Relaxed crystal structures

MgGeWO6 (P42nm), relaxed in r2SCAN+U:
{"group": "P4_2nm", "cell": {"a": 4.586, "c": 8.858}, "sites": [["W", "2a", 0, 0, 0], ["Mg", "2a", 0, 0, 0.3323], ["Ge", "2a", 0, 0, 0.6609], ["O", "4c", 0.2981, 0.2981, 0.0081], ["O", "4c", 0.3158, 0.3158, 0.3263], ["O", "4c", 0.2926, 0.2926, 0.6479]]}

WO2 (P63/mmc), relaxed in r2SCAN+U:
{"group": "P6_3/mmc", "cell": {"a": 2.821, "c": 10.459}, "sites": [["W", "2c", "1/3", "2/3", 0.25], ["O", "4f", "1/3", "2/3", 0.6331]]}

LiW3O5N (Cmc21), relaxed in r2SCAN+U:
{"group": "Cmc2_1", "cell": {"a": 8.474, "b": 4.902, "c": 10.936}, "sites": [["Li", "4a", 0, 0.9677, 0.003], ["W", "4a", 0, 0.3374, 0.2491], ["W", "8b", 0.3349, 0.3272, 0.2501], ["N", "4a", 0, 0.6675, 0.1387], ["O", "8b", 0.336, 0.6607, 0.136], ["O", "4a", 0, 0.669, 0.3663], ["O", "8b", 0.3365, 0.6613, 0.3633]]}

W3O5NH (P31m), relaxed in r2SCAN+U:
{"group": "P31m", "cell": {"a": 4.912, "c": 5.584}, "sites": [["W", "3c", 0.3357, 0, 0], ["N", "1a", 0, 0, 0.2208], ["H", "1a", 0, 0, 0.4036], ["O", "1a", 0, 0, 0.7811], ["O", "2b", "1/3", "2/3", 0.2191], ["O", "2b", "1/3", "2/3", 0.7812]]}

WMoO4 (P-6m2), relaxed in r2SCAN+U:
{"group": "P-6m2", "cell": {"a": 2.816, "c": 10.421}, "sites": [["W", "1c", "1/3", "2/3", 0], ["Mo", "1f", "2/3", "1/3", 0.5], ["O", "2i", "2/3", "1/3", 0.1175], ["O", "2h", "1/3", "2/3", 0.3837]]}

WMo3O6 (P1), relaxed in r2SCAN+U:
{"group": "P1", "cell": {"a": 5.284, "b": 5.284, "c": 5.611, "alpha": 64.32, "beta": 64.08, "gamma": 63.35}, "sites": [["W", "1a", 0, 0, 0], ["Mo", "1a", 0.2977, 0.2984, 0.0733], ["Mo", "1a", 0.4993, 0.4994, 0.4971], ["Mo", "1a", 0.8002, 0.8008, 0.5733], ["O", "1a", 0.088, 0.4096, 0.7712], ["O", "1a", 0.2119, 0.887, 0.2991], ["O", "1a", 0.3894, 0.7094, 0.7994], ["O", "1a", 0.5955, 0.2036, 0.2842], ["O", "1a", 0.7043, 0.0989, 0.7858], ["O", "1a", 0.9091, 0.5908, 0.2713]]}
